Relaxed surfaces of Pt2Co5Ni (P2/m)

Miller indices refer to the conventional cell with roughly a = 4.4 Å, b = 5.2 Å, c = 8.3 Å, beta = 90.3°. A slab's termination, or an adsorbate's site, needn't be the most stable one. Unless it was free, the lattice is the bulk crystal's, which may come from another functional.

A (001) slab (20 Co, 4 Ni and 8 Pt atoms, net moment 44.5 μB), relaxed in r2SCAN:
32
Lattice="4.3926 0 0 0 5.2893 0 0 0 28.6727" pbc="T T F"
Pt 0.865 1.334 7.124
Pt 0.865 3.956 7.124
Ni 3.056 2.645 7.199
Co 3.063 0 7.275
Co 1.581 0 9.234
Co 3.74 1.319 9.217
Co 1.588 2.645 9.217
Co 3.74 3.971 9.217
Co 3.059 0 11.126
Co 0.899 1.319 11.145
Co 3.048 2.645 11.123
Co 0.899 3.97 11.145
Co 1.586 0 13.11
Ni 1.591 2.645 13.17
Pt 3.77 1.329 13.255
Pt 3.77 3.96 13.255
Pt 1.106 1.329 15.418
Pt 1.106 3.96 15.418
Ni 3.285 2.645 15.502
Co 3.29 0 15.563
Co 1.817 0 17.547
Co 3.977 1.319 17.528
Co 1.828 2.645 17.549
Co 3.977 3.97 17.528
Co 3.296 0 19.439
Co 1.136 1.319 19.456
Co 3.288 2.645 19.455
Co 1.136 3.971 19.456
Co 1.813 0 21.398
Pt 4.011 1.334 21.549
Ni 1.821 2.645 21.474
Pt 4.011 3.956 21.549
